Relaxed structures from a DFT study of an N vacancy near the interface of Si3N4 on the polar faces of GaN

They can include metastable forms and reference structures, such as a clean host or a free molecule. Learned potentials proposed many of the starting structures, and made any amorphous part.

A periodic cell (Ga150H42N291Si100, net moment 1 μB), relaxed in HSE06:
583
Lattice="11.0371 11.4701 0 -11.9201 11.4701 0 -0.2932 -0.2245 23.9293" pbc="T T T"
H -4.221 10.278 0.032
H 7.239 10.286 0.022
N -1.758 12.694 0.449
N 9.719 12.691 0.436
N 0.027 6.615 0.54
N -0.411 18.095 0.539
N -2.308 4.392 0.667
N -2.739 15.872 0.687
N 0.769 3.548 0.818
N -0.94 9.617 0.816
N -7.171 11.082 0.777
N 4.297 11.078 0.776
N -4.926 13.43 0.82
N 6.544 13.425 0.81
N -8.082 14.18 0.835
N 3.397 14.18 0.837
N 0.321 15.034 0.835
N -5.796 16.448 0.766
N 5.693 16.448 0.76
N 1.733 20.32 0.839
N -1.38 21.098 0.789
N 3.042 5.778 0.904
N -3.154 7.354 0.948
N -6.199 8.074 0.91
N 5.259 8.07 0.908
N 2.155 8.841 0.86
N -10.229 11.89 0.852
N 1.242 11.897 0.862
N 2.619 17.243 0.886
N -3.618 18.822 0.931
N -4.056 10.393 1.019
N 7.414 10.393 1.009
Ga 8.292 13.956 1.242
Ga 0.404 1.666 1.348
Ga -2.243 10.963 1.329
Ga 9.229 10.961 1.315
Ga -3.18 13.964 1.256
Ga -0.534 4.848 1.379
Ga 4.743 6.256 1.431
Ga 1.758 7.016 1.398
Ga -1.323 7.817 1.393
Ga 0.839 10.179 1.405
Ga 6.083 11.731 1.448
Ga -0.038 13.149 1.363
Ga -6.23 14.638 1.411
Ga 5.25 14.639 1.407
Ga -0.97 16.342 1.416
Ga 4.316 17.728 1.419
Ga 1.341 18.495 1.368
Ga -1.787 19.304 1.352
Ga 0.403 21.642 1.393
Ga 2.58 4.076 1.466
Ga -3.629 5.558 1.455
Ga -7.553 9.332 1.498
Ga 3.909 9.33 1.499
Ga -5.386 11.733 1.451
Ga -8.542 12.365 1.452
Ga 2.933 12.368 1.454
Ga 2.142 15.55 1.467
Ga -4.08 17.027 1.46
Ga -4.465 8.605 1.582
Ga 6.994 8.607 1.566
N 0.354 1.716 3.325
N -0.53 4.762 3.28
N -2.252 10.929 3.308
N 9.216 10.925 3.295
N -0.087 13.213 3.341
N -3.122 13.972 3.274
N 8.345 13.952 3.259
N -0.957 16.301 3.338
N -1.818 19.31 3.314
N 2.567 3.995 3.409
N -3.6 5.548 3.377
N 4.796 6.311 3.403
N 1.647 7.069 3.399
N -1.338 7.81 3.365
N -7.559 9.358 3.418
N 3.896 9.354 3.418
N 0.814 10.125 3.374
N -5.381 11.659 3.406
N 6.083 11.654 3.401
N -8.442 12.412 3.404
N 3.034 12.417 3.406
N -6.268 14.728 3.372
N 5.213 14.73 3.369
N 2.128 15.47 3.41
N -4.055 17.016 3.382
N 4.379 17.786 3.39
N 1.25 18.555 3.354
N 0.376 21.581 3.365
N -4.454 8.601 3.486
N 6.994 8.605 3.469
Ga 0.801 3.481 3.976
Ga -2.28 4.244 3.958
Ga 2.999 5.803 4.002
Ga -3.1 7.322 4.044
Ga 2.106 8.852 4.032
Ga -0.94 9.636 3.992
Ga -4.015 10.424 4.017
Ga 7.451 10.42 4.008
Ga -10.235 11.909 3.982
Ga 1.241 11.924 3.99
Ga -1.827 12.704 3.997
Ga 9.647 12.694 3.983
Ga -4.908 13.464 3.958
Ga 6.564 13.455 3.952
Ga -8.021 14.2 4.029
Ga 3.461 14.204 4.028
Ga 0.36 14.981 4
Ga -2.713 15.737 3.983
Ga -5.829 16.498 4.027
Ga 5.666 16.498 4.021
Ga 2.586 17.275 3.981
Ga -0.494 18.069 4.018
Ga -3.573 18.8 4.019
Ga 1.688 20.325 4.024
Ga -1.389 21.109 3.976
Ga -0.076 6.477 4.098
Ga -6.235 8.079 4.066
Ga 5.219 8.079 4.065
Ga -7.13 11.154 4.058
Ga 4.337 11.15 4.059
N -1.387 1.215 5.948
N 0.815 3.486 5.932
N -2.274 4.264 5.91
N -0.94 9.687 5.944
N -4.916 13.462 5.932
N 6.567 13.457 5.926
N -2.715 15.754 5.935
N 2.589 17.281 5.948
N -1.389 21.114 5.936
N -5.346 5.044 5.963
N 2.942 5.846 5.971
N -3.042 7.347 5.987
N -6.22 8.096 6
N 5.218 8.098 5.998
N -9.336 8.873 5.972
N 2.134 8.91 5.974
N -4.017 10.418 5.968
N 7.452 10.411 5.96
N -7.132 11.162 6.002
N 4.345 11.167 6.002
N -10.23 11.921 5.956
N 1.252 11.95 5.964
N -1.828 12.708 5.961
N -8.025 14.223 5.979
N 3.468 14.224 5.979
N 0.367 14.992 5.956
N -5.833 16.514 5.969
N -0.506 18.056 5.964
N -3.581 18.815 5.96
Ga -0.487 4.82 6.459
Ga 0.377 1.72 6.616
Ga -2.713 2.486 6.578
Ga 2.563 4.035 6.595
Ga -3.572 5.562 6.564
Ga -6.684 6.303 6.601
Ga 4.744 6.312 6.606
Ga 1.617 7.164 6.637
Ga -4.432 8.622 6.585
Ga 6.999 8.623 6.58
Ga -7.568 9.37 6.613
Ga 3.899 9.381 6.62
Ga -10.664 10.146 6.617
Ga 0.815 10.181 6.63
Ga -2.263 10.929 6.621
Ga 9.216 10.906 6.607
Ga -5.359 11.681 6.602
Ga 6.121 11.682 6.598
Ga -8.475 12.439 6.618
Ga 3.011 12.448 6.624
Ga -0.061 13.216 6.627
Ga -3.162 13.972 6.587
Ga -6.254 14.717 6.594
Ga 5.242 14.722 6.589
Ga 2.139 15.501 6.599
Ga -0.946 16.265 6.592
Ga -4.052 17.028 6.566
Ga 1.275 18.556 6.594
Ga -1.819 19.347 6.602
Ga -1.248 7.91 6.654
N -2.713 2.506 8.529
N -0.478 4.834 8.454
N -3.594 5.575 8.499
N -6.686 6.293 8.548
N -4.477 8.634 8.527
N 6.995 8.631 8.524
N -3.164 13.976 8.54
N -6.256 14.711 8.545
N 5.231 14.715 8.541
N -0.93 16.267 8.544
N -4.045 17.04 8.503
N 1.277 18.562 8.536
N 0.387 1.737 8.587
N 2.579 4.027 8.552
N 4.784 6.295 8.55
N 1.725 7.105 8.572
N -1.373 7.931 8.6
N -7.583 9.36 8.552
N 3.894 9.367 8.559
N -10.662 10.151 8.588
N 0.819 10.165 8.603
N -2.263 10.922 8.581
N 9.215 10.912 8.568
N -5.371 11.669 8.564
N 6.112 11.672 8.561
N -8.474 12.44 8.574
N 3.01 12.447 8.58
N -0.052 13.209 8.6
N 2.138 15.496 8.558
N -1.813 19.377 8.552
Ga -2.255 4.316 9.096
Ga -0.053 6.617 9.143
Ga -3.145 7.362 9.129
Ga -6.24 8.087 9.141
Ga 5.232 8.087 9.146
Ga -2.717 15.778 9.13
Ga -0.495 18.076 9.14
Ga -3.587 18.828 9.123
Ga -1.391 1.232 9.187
Ga 0.826 3.536 9.204
Ga -5.344 5.023 9.156
Ga 3.015 5.804 9.205
Ga -9.343 8.863 9.219
Ga 2.137 8.881 9.239
Ga -4.033 10.404 9.195
Ga 7.444 10.401 9.188
Ga -7.159 11.145 9.176
Ga 4.324 11.152 9.18
Ga -1.834 12.711 9.198
Ga -4.929 13.455 9.189
Ga 6.558 13.458 9.184
Ga -8.027 14.225 9.213
Ga 3.461 14.231 9.215
Ga 0.394 14.995 9.241
Ga -5.796 16.492 9.157
Ga 2.576 17.277 9.2
Ga -0.928 9.704 9.308
Ga -10.214 11.918 9.275
Ga 1.27 11.928 9.287
Ga -1.373 21.152 9.282
N -2.265 4.345 11.028
N -3.134 7.38 11.044
N -3.576 18.849 11.038
N -1.413 1.245 11.126
N -5.33 4.987 11.107
N -0.058 6.637 11.063
N -6.23 8.049 11.079
N 5.246 8.049 11.083
N -7.198 11.094 11.113
N 4.284 11.098 11.116
N -1.856 12.72 11.139
N -2.721 15.814 11.054
N -5.779 16.456 11.109
N 2.568 17.278 11.146
N -0.5 18.108 11.059
N 0.828 3.539 11.208
N 3.007 5.806 11.15
N -9.332 8.836 11.177
N 2.148 8.843 11.192
N -4.047 10.398 11.165
N 7.431 10.396 11.158
N -4.928 13.435 11.157
N 6.557 13.437 11.152
N -8.026 14.23 11.168
N 3.46 14.235 11.171
N 0.39 15.006 11.237
N -0.922 9.753 11.336
N -10.203 11.9 11.254
N 1.281 11.907 11.269
N -1.366 21.214 11.316
Ga -2.697 2.572 11.685
Ga -0.513 4.871 11.652
Ga -3.597 5.622 11.709
Ga -6.675 6.252 11.707
Ga 4.799 6.252 11.71
Ga -1.386 7.901 11.735
Ga -4.479 8.588 11.71
Ga 7 8.588 11.707
Ga -7.546 9.282 11.747
Ga -5.444 11.631 11.718
Ga 6.041 11.633 11.716
Ga -3.147 14.039 11.7
Ga -0.959 16.342 11.653
Ga -4.048 17.095 11.717
Ga -1.829 19.369 11.734
Ga 0.356 1.723 11.827
Ga 1.676 7.057 11.818
Ga 3.936 9.287 11.756
Ga -0.087 13.191 11.848
Ga -6.256 14.689 11.773
Ga 5.231 14.692 11.774
Ga 1.234 18.526 11.816
Ga 2.603 4.055 11.916
Ga -2.351 11.009 11.874
Ga 9.13 11.005 11.86
Ga -8.432 12.434 11.857
Ga 3.056 12.441 11.86
Ga 2.166 15.529 11.923
Ga -10.549 10.108 12.003
Ga 0.932 10.115 12.02
H 0.217 1.546 13.372
H -8.183 12.583 13.441
H 3.329 12.596 13.447
H -0.236 12.998 13.391
N -2.526 2.95 13.539
N 5.67 11.476 13.549
N -0.677 5.195 13.585
N -3.389 5.768 13.626
N -6.461 6.09 13.604
N 5.015 6.091 13.605
N -1.484 7.811 13.632
N -4.497 8.27 13.598
N 6.982 8.271 13.596
N -5.811 11.482 13.553
N -2.973 14.42 13.552
N -1.122 16.667 13.587
N -3.834 17.24 13.632
N -1.926 19.283 13.63
N 1.398 7.133 13.741
N -7.421 8.672 13.742
N 4.059 8.674 13.747
N 0.955 18.6 13.739
N 2.947 4.272 13.798
N 2.509 15.744 13.801
N -2.893 11.47 13.942
N 8.588 11.469 13.934
N -6.345 14.596 13.871
N 5.138 14.599 13.87
H -0.011 4.532 14.009
N -9.912 9.812 13.958
N 1.571 9.816 13.967
H -0.455 16.004 14.009
Si -2.318 4.568 14.075
Si -3.079 7.408 14.15
H -7.214 9.605 14.126
H 4.268 9.605 14.133
H -5.375 14.851 14.09
H 6.106 14.851 14.094
Si -2.763 16.041 14.08
Si -5.985 7.599 14.195
Si 5.495 7.599 14.196
Si -3.521 18.88 14.151
Si -0.22 6.833 14.265
Si -0.662 18.303 14.265
Si -7.37 16.109 14.359
Si 4.112 16.109 14.36
H 0.457 2.655 14.46
Si 2.383 8.336 14.484
H -2.155 10.974 14.491
H 9.326 10.974 14.482
H 0.015 14.123 14.464
Si 1.94 19.805 14.481
Si -4.517 11.181 14.625
Si 6.964 11.182 14.622
Si -6.311 12.806 14.586
Si 5.163 12.802 14.577
Si -3.078 13.187 14.716
Si 8.401 13.187 14.705
N 0.558 3.396 15.157
N 0.116 14.867 15.158
Si 2.179 3.907 15.271
Si -10.58 10.593 15.254
Si 0.901 10.595 15.261
N -4.657 12.845 15.289
N 6.822 12.846 15.28
Si 1.737 15.378 15.272
N -10.395 12.27 15.508
N 1.084 12.271 15.513
N -2.27 4.318 15.74
N -0.801 10.645 15.681
N -2.71 15.792 15.745
N -1.244 22.113 15.676
N -8.551 14.208 15.846
N 2.927 14.208 15.847
N -1.372 1.833 15.901
N -5.787 7.643 15.906
N 5.693 7.644 15.906
N -3.012 7.849 15.857
N -4.889 10.171 15.927
N 6.592 10.172 15.925
N -7.259 11.934 15.903
N 4.22 11.932 15.901
N -1.813 13.305 15.909
N -3.453 19.321 15.858
N -0.392 6.78 16.014
N -0.833 18.25 16.014
N -7.22 16.296 16.09
N 4.26 16.296 16.091
Si -0.86 3.456 16.169
N -8.674 8.038 16.17
N 2.805 8.038 16.173
Si -1.301 14.928 16.172
Si -0.095 0.8 16.279
Si -0.536 12.272 16.285
Si -8.895 12.645 16.278
Si 2.585 12.646 16.281
H -2.435 5.102 16.354
N 1.949 5.25 16.404
Si -4.442 8.583 16.437
Si 7.037 8.585 16.437
H -2.87 16.578 16.359
N 1.507 16.721 16.404
Si -1.674 7.576 16.897
Si -7.103 7.925 16.901
Si 4.378 7.924 16.902
N -10.19 10.022 16.894
N 1.29 10.023 16.899
Si -6.205 10.862 16.918
Si 5.274 10.862 16.916
Si -2.116 19.046 16.898
Si -7.387 14.805 16.984
Si 4.091 14.805 16.984
H -5.508 13.514 17.067
H 5.968 13.513 17.064
Si 3.443 5.389 17.205
Si 0.491 5.745 17.154
Si 3.002 16.859 17.206
Si 0.05 17.216 17.155
Si -0.362 10.194 17.301
Si -0.805 21.663 17.297
N -7.233 9.574 17.521
N 4.247 9.574 17.522
N -0.412 4.209 17.611
Si -8.967 9.159 17.596
Si 2.513 9.159 17.599
N -0.851 15.679 17.614
N -6.234 13.818 17.72
N 5.243 13.816 17.718
H -4.668 6.051 17.842
H -5.109 17.514 17.844
N -1.176 8.908 17.936
N -9.327 12.821 17.923
N 2.153 12.822 17.926
N -1.617 20.378 17.935
N -0.143 0.31 18
N -0.583 11.78 18.006
N -2.077 6.427 18.09
N 4.063 6.694 18.101
N -2.52 17.896 18.091
N 3.62 18.165 18.101
N 3.5 3.998 18.204
N -4.395 8.764 18.151
N 7.083 8.764 18.151
N -5.076 11.585 18.175
N 6.403 11.585 18.173
N 3.057 15.468 18.204
H -9.871 12.08 18.335
H 1.607 12.08 18.337
N 0.603 6.742 18.587
N 0.161 18.213 18.587
H -3.182 13.609 18.689
H 8.295 13.609 18.682
Si -3.548 5.989 18.797
Si -3.99 17.457 18.799
Si -4.111 10.356 18.878
Si 7.368 10.356 18.876
Si -9.241 14.192 18.938
Si 2.235 14.193 18.941
Si -1.417 3.885 19.047
N -1.828 2.204 19.117
N -2.266 13.674 19.122
Si -1.856 15.356 19.052
Si -6.019 12.742 19.154
Si 5.459 12.741 19.151
N -3.124 4.422 19.335
N -9.367 8.839 19.331
N 2.111 8.84 19.332
N -3.562 15.893 19.343
Si -1.113 0.68 19.415
Si -0.911 6.508 19.375
Si -1.553 12.15 19.422
Si -1.352 17.978 19.376
N -2.5 10.668 19.497
N 8.979 10.668 19.494
Si -1.371 9.291 19.636
Si -1.811 20.762 19.635
Si -4.975 8.119 19.716
Si 6.503 8.12 19.715
Si 4.277 6.272 19.822
Si 3.835 17.742 19.821
Si 1.603 7.259 19.935
Si 1.162 18.729 19.935
N 1.306 3.024 19.963
N -6.937 11.394 19.954
N 4.538 11.396 19.953
N 0.863 14.495 19.969
N -0.547 4.971 20.073
N -8.096 13.752 20.117
N 3.378 13.754 20.121
N -0.987 16.443 20.077
N -3.98 6.854 20.248
N -6.493 16.368 20.179
N 4.983 16.367 20.175
N -4.422 18.325 20.248
N 2.565 5.855 20.267
N -1.583 7.769 20.318
N -6.582 7.919 20.267
N 4.896 7.919 20.267
N -4.835 9.746 20.317
N 6.641 9.748 20.314
N 2.123 17.326 20.269
N -2.025 19.239 20.317
Si -4.371 4.042 20.431
N -5.519 13.946 20.364
N 5.957 13.945 20.36
Si -4.809 15.512 20.44
N -9.776 11.781 20.498
N 1.7 11.783 20.504
Si 1.128 4.652 20.607
N -0.025 9.884 20.583
Si -9.757 10.056 20.571
Si 1.72 10.057 20.573
Si 0.686 16.123 20.613
N -0.465 21.353 20.582
Si -6.693 9.732 20.8
Si 4.784 9.734 20.799
Si -8.143 12.191 20.8
Si 3.333 12.193 20.801
Si -7.022 14.828 20.757
Si 4.456 14.827 20.757
Si 1.136 1.592 21.044
N -0.484 0.928 21.131
H -0.382 10.695 21.101
N -0.927 12.399 21.14
Si 0.692 13.065 21.053
H -0.822 22.166 21.098
Si -2.787 7.365 21.469
N 0.695 7.354 21.548
H 0.15 8.213 21.498
Si -3.229 18.837 21.468
N 0.254 18.825 21.547
H -0.292 19.685 21.497
N -8.335 9.881 21.666
N 3.141 9.881 21.665
Si -4.214 10.083 21.916
Si 7.262 10.085 21.913
N 7.929 11.741 22.145
N -4.118 4.296 22.166
N -3.548 11.74 22.155
N -4.558 15.767 22.178
N 0.775 4.821 22.317
N -3.278 8.732 22.325
N 8.199 8.735 22.321
N 0.332 16.293 22.322
N -1.934 6.016 22.358
N -5.945 10.138 22.4
N 5.531 10.14 22.398
N -7.404 15.095 22.414
N 4.077 15.094 22.414
N -2.376 17.49 22.361
Si -1.67 1.247 22.498
N 1.681 2.291 22.527
N -1.356 3.022 22.517
H -4.351 12.284 22.485
H 7.127 12.286 22.476
N -7.843 12.399 22.475
N 3.632 12.399 22.476
Si -2.111 12.718 22.508
N 1.234 13.765 22.539
N -1.799 14.495 22.529
H -5.99 6.11 22.563
H 5.486 6.111 22.566
Si -0.168 6.225 22.641
Si -0.61 17.697 22.642
Si -2.513 4.385 22.827
Si -2.952 15.86 22.841
Si -6.137 16.184 22.943
Si 5.345 16.183 22.938
Si 0.384 3.339 23.029
Si -7.422 10.819 22.955
Si 4.052 10.818 22.954
Si -8.492 13.865 23.043
Si 2.986 13.867 23.045
Si -0.062 14.816 23.043
H -1.31 9.359 23.727
H 1.498 20.098 23.749
H -1.741 20.857 23.7
H -6.445 7.907 23.822
H 5.004 7.893 23.819
H 1.911 8.602 23.769
H -3.481 7.302 23.87
H -3.962 18.756 23.851
